Relaxed surfaces of MnHf3Hg2 (P4/nmm)

Miller indices refer to the conventional cell with roughly a = 3.2 Å, c = 23.6 Å. A slab's termination, or an adsorbate's site, needn't be the most stable one. Unless it was free, the lattice is the bulk crystal's, which may come from another functional.

A (001) slab (6 Hf, 4 Hg and 2 Mn atoms), relaxed in r2SCAN:
12
Lattice="3.1223 0 0 0 3.1223 0 0 0 37.5884" pbc="T T F"
Hg 0.781 0.781 7.612
Hf 2.342 2.342 9.694
Hf 0.781 0.781 11.833
Hg 2.342 2.342 14.017
Hf 0.781 0.781 16.16
Mn 2.342 2.342 18.068
Mn 0.781 0.781 19.52
Hf 2.342 2.342 21.428
Hg 0.781 0.781 23.572
Hf 2.342 2.342 25.757
Hf 0.781 0.781 27.896
Hg 2.342 2.342 29.973

A (106) slab (30 Hf, 20 Hg and 10 Mn atoms), relaxed in r2SCAN:
60
Lattice="3.1223 0 0 0 29.3085 0 0 0 27.6609" pbc="T T F"
Hg 0.781 14.844 7.84
Mn 0.781 19.913 7.75
Hf 2.342 17.535 7.984
Hg 0.781 4.1 8.071
Hf 2.342 12.187 8.119
Hg 2.342 6.867 8.219
Hf 0.781 9.577 8.327
Hf 2.342 1.53 8.822
Hg 2.342 25.449 9.022
Hf 0.781 28.245 9.074
Hf 0.781 22.805 9.382
Mn 2.342 20.384 9.744
Mn 0.781 18.296 10.27
Hf 2.342 15.889 10.464
Hg 0.781 13.233 10.557
Hf 2.342 10.512 10.746
Hf 0.781 7.878 10.879
Hg 2.342 5.255 10.963
Hg 0.781 2.634 11.139
Hf 2.342 29.235 11.491
Hf 0.781 26.605 11.65
Hg 2.342 23.888 11.773
Hf 0.781 21.194 11.984
Mn 2.342 18.722 12.321
Mn 0.781 16.627 12.796
Hf 2.342 14.164 13.033
Hg 0.781 11.513 13.238
Hf 2.342 8.797 13.366
Hf 0.781 6.157 13.526
Hg 2.342 3.506 13.697
Hg 0.781 0.86 13.964
Hf 2.342 27.518 14.135
Hf 0.781 24.877 14.295
Hg 2.342 22.161 14.425
Hf 0.781 19.51 14.63
Mn 2.342 17.047 14.866
Mn 0.781 14.952 15.342
Hf 2.342 12.48 15.679
Hg 0.781 9.786 15.888
Hf 2.342 7.069 16.01
Hf 0.781 4.439 16.17
Hg 2.342 1.731 16.521
Hg 0.781 28.419 16.697
Hf 2.342 25.797 16.782
Hf 0.781 23.164 16.916
Hg 2.342 20.442 17.105
Hf 0.781 17.786 17.198
Mn 2.342 15.378 17.393
Mn 0.781 13.29 17.919
Hf 2.342 10.869 18.28
Hf 2.342 5.429 18.586
Hg 0.781 8.226 18.641
Hf 0.781 2.835 18.838
Hf 2.342 24.098 19.334
Hg 0.781 26.809 19.444
Hf 0.781 21.488 19.543
Hg 2.342 0.267 19.596
Hf 0.781 16.14 19.68
Hg 2.342 18.831 19.823
Mn 2.342 13.763 19.913
